Relaxed structures from a DFT study of a regular Zn-O bond near the interface of amorphous HfO2 on amorphous InGaZn4O7

They can include metastable forms and reference structures, such as a clean host or a free molecule. Learned potentials proposed many of the starting structures, and made any amorphous part.

A reaction's end (FGa11HHf40In11O157Zn44), relaxed in r2SCAN:
265
Lattice="11 0 0 0 11 0 0 0 26.5684" pbc="T T T"
O 4.338 8.649 0.092
O 2.933 6.484 0.646
O 10.952 7.107 0.559
In 1.789 2.499 0.764
F 7.281 3.034 0.815
O 9.767 9.507 0.91
O 6.696 8.933 0.955
Zn 7.333 7.093 1.149
Zn 0.189 10.836 1.053
Zn 5.428 1.943 1.372
O 1.359 4.423 1.406
O 6.169 5.546 1.372
Zn 2.833 8.36 1.428
O 5.223 0.04 1.514
H 7.906 1.948 1.571
O 1.853 9.964 1.584
In 7.982 10.43 1.553
Zn 4.432 6.057 1.952
O 0.162 1.618 2.056
Zn 10.21 7.938 2.192
Zn 3.368 10.989 2.173
O 8.299 1.365 2.289
O 2.891 1.891 2.44
Zn 7.086 4.298 2.595
Zn 5.546 9.151 2.591
O 5.564 3.148 2.819
O 9.102 4.14 2.753
O 8.459 7.29 2.796
Ga 9.692 2.452 2.857
O 4.225 7.819 2.867
Zn 1.493 5.142 3.156
O 3.47 5.434 3.595
O 0.178 6.508 3.644
O 7.094 10.018 3.574
Zn 1.27 1.752 3.7
In 3.833 3.29 3.849
O 10.315 9.18 3.935
O 4.078 10.524 4.005
In 9.085 5.749 4.145
Zn 5.827 0.283 4.412
O 1.787 3.516 4.427
Zn 8.265 8.748 4.49
O 10.12 1.867 4.59
O 7.162 4.869 4.595
Ga 3.648 7.042 4.608
O 2.239 8.355 4.612
Zn 10.229 10.942 4.738
Ga 0.456 7.949 4.773
O 1.394 0.298 5.104
O 5.046 2.04 5.133
Ga 2.829 10.013 5.194
Zn 6.439 3.341 5.423
O 8.307 7.221 5.681
O 5.106 7.386 5.679
Zn 1.098 4.699 5.901
O 10.103 4.979 5.877
Zn 9.627 3.084 6.128
Zn 6.567 6.122 6.057
O 8.944 10.376 6.094
O 2.442 6.09 6.257
O 6.074 10.826 6.394
Ga 1.233 1.371 6.644
O 0.136 7.925 6.58
O 7.829 2.413 6.721
Zn 5.429 8.965 6.746
Zn 4.731 1.254 6.841
O 5.393 4.505 6.847
Ga 7.752 0.496 6.943
O 0.538 3.024 6.934
O 3.38 9.503 6.909
In 9.498 6.583 7.336
O 2.889 1.135 7.433
Zn 10.263 9.565 7.376
Zn 3.761 5.298 7.487
Zn 2.025 7.655 7.557
O 0.112 0.336 7.686
O 7.666 5.525 7.969
In 6.625 3.656 8.393
O 6.388 8.34 8.356
O 5.277 2.025 8.538
Ga 2.704 10.466 8.481
Zn 0.688 3.902 8.728
O 10.725 5.579 8.734
O 7.742 0.275 8.756
O 3.524 6.914 8.84
O 9.441 8.401 8.752
O 1.47 9.114 8.806
O 2.652 4.16 8.887
Zn 3.345 2.366 9.218
Ga 0.261 0.939 9.435
Zn 4.671 8.37 9.459
In 6.764 6.465 9.599
O 4.227 10.261 9.612
Zn 5.777 0.559 9.669
O 2.06 0.78 9.844
O 10.706 2.614 9.809
In 7.746 9.351 9.803
O 5.373 4.903 10.015
In 10.984 8.961 10.322
Zn 8.305 1.362 10.427
O 7.395 3.125 10.394
O 10.13 10.896 10.39
In 3.321 5.524 10.45
Ga 10.311 5.927 10.465
O 8.458 6.133 10.869
O 6.084 8.003 10.861
O 4.098 2.102 11.045
O 0.579 7.117 11.052
O 6.946 10.986 11.111
Zn 5.597 3.366 11.352
O 8.976 8.875 11.501
In 3.335 10.991 11.54
Zn 8.436 4.276 11.62
O 10.434 4.558 11.717
Zn 10.781 2.632 11.772
O 1.591 9.79 11.912
O 2.302 4.602 12.066
O 3.733 6.906 12.083
Zn 2.083 7.954 12.169
O 9.097 1.605 12.298
Zn 9.431 10.635 12.262
Zn 2.75 2.673 12.388
Zn 8.314 7.396 12.535
Ga 5.185 7.961 12.577
O 4.732 9.753 12.581
O 1.028 1.812 12.961
Zn 6.397 10.786 12.96
Zn 0.577 5.443 13.069
O 5.143 4.018 13.154
O 6.569 7.038 13.41
O 3.708 0.941 13.463
O 8.173 4.104 13.537
Zn 3.482 5.112 13.622
Zn 1.047 10.865 13.692
O 6.537 1.623 13.785
O 1.397 7.113 13.761
Ga 8.27 2.273 13.866
O 9.558 6.657 13.857
O 10.216 9.966 13.896
Zn 6.476 5.099 13.952
Zn 10.748 8.11 14.335
O 7.179 9.594 14.299
O 2.945 3.209 14.377
O 10.927 4.25 14.612
Zn 4.084 10.267 14.601
Hf 4.799 2.244 14.68
O 4.534 8.21 14.703
O 2.186 9.725 14.864
Hf 1.134 2.682 14.981
O 9.312 1.517 15.182
Hf 9.261 5.239 15.298
O 3.095 5.756 15.44
Hf 2.591 7.717 15.396
Hf 8.763 10.303 15.409
Hf 6.524 7.849 15.532
O 0.974 0.849 15.611
O 7.245 5.889 15.594
O 4.762 0.689 16.015
O 5.074 3.772 16.038
O 0.657 7.918 16.143
O 8.478 8.327 16.122
O 8.161 3.744 16.19
O 7.543 0.44 16.571
O 10.264 9.964 16.676
O 1.832 3.302 16.798
Hf 1.319 10.25 16.869
O 5.363 6.566 17.007
O 5.879 9.096 17.028
Hf 3.356 4.655 17.141
O 9.781 5.992 17.067
Hf 8.72 2.075 17.206
O 2.922 8.77 17.153
Hf 6.58 4.71 17.352
Hf 10.142 7.967 17.495
Hf 5.826 0.066 17.674
O 10.226 3.497 18.03
O 1.923 0.671 18.101
Hf 4.467 7.923 18.183
O 10.118 1.008 18.294
O 7.217 2.847 18.305
O 2.954 6.249 18.361
Hf 0.876 2.283 18.498
O 4.864 4.282 18.492
O 7.669 5.826 18.717
O 0.445 9.272 18.65
O 8.78 8.638 18.931
O 7.433 0.251 19.042
O 4.684 9.886 18.978
O 5.074 1.491 19.21
O 2.268 3.815 19.195
Hf 9.558 5.104 19.151
O 0.161 6.68 19.204
Hf 9.302 10.602 19.573
O 5.584 7.395 19.844
Hf 4.144 3.247 20.077
Hf 1.765 5.655 20.101
Hf 7.168 1.988 20.307
O 8.617 3.623 20.345
Hf 7.629 7.65 20.264
O 0.551 1.994 20.485
Hf 1.082 8.856 20.455
Hf 4.343 10.994 20.574
O 2.659 7.535 20.722
O 2.381 10.36 20.658
O 8.937 1.119 20.846
O 10.888 4.656 20.76
O 8.91 6.361 20.951
O 10.816 10.365 21.043
O 3.301 1.708 21.144
O 5.868 3.436 21.064
O 3.461 4.909 21.258
O 8.296 9.505 21.279
O 6.126 0.545 21.478
Hf 9.944 2.757 21.564
Hf 4.657 7.361 21.701
Hf 1.539 0.825 21.865
O 4.736 9.426 21.856
O 10.926 7.928 22.026
O 6.705 7.924 22.154
O 1.339 5.854 22.355
Hf 10.143 5.902 22.489
O 7.836 2.559 22.642
Hf 6.647 9.974 22.64
O 5.674 5.886 22.703
O 1.539 3.028 22.815
Hf 6.454 4.06 22.934
Hf 9.915 9.891 22.892
O 10.781 1.099 23.018
O 1.417 9.697 23.005
O 10.207 3.938 23.226
Hf 2.747 4.479 23.163
O 3.568 7.436 23.402
Hf 1.524 7.657 23.445
O 4.511 3.433 23.529
O 8.221 5.495 23.492
O 8.257 10.91 23.532
O 2.532 0.846 23.699
O 8.83 8.286 23.794
Hf 7.078 7.098 24.139
O 5.673 0.689 24.336
Hf 0.327 2.522 24.531
O 10.925 6.753 24.475
O 6.088 8.957 24.481
Hf 7.686 1.494 24.649
Hf 4.022 1.856 24.786
O 2.4 5.718 24.794
O 10.698 9.773 24.831
O 6.975 3.522 24.874
Zn 8.971 4.184 24.933
Hf 1.796 10.432 24.97
O 9.426 2.145 25.208
O 2.235 3.031 25.324
O 5.59 6.168 25.317
O 2.065 8.432 25.283
Hf 3.874 7.163 25.464
O 10.827 4.207 25.725
Hf 9.85 8.119 25.661
O 3.598 0.077 25.855
O 8.177 7.041 25.944
O 0.847 0.944 26.042
Hf 5.523 10.202 26.072
O 7.309 0.313 26.303
Zn 5.899 4.39 26.308
O 4.645 2.823 26.437
Hf 1.052 5.631 26.376
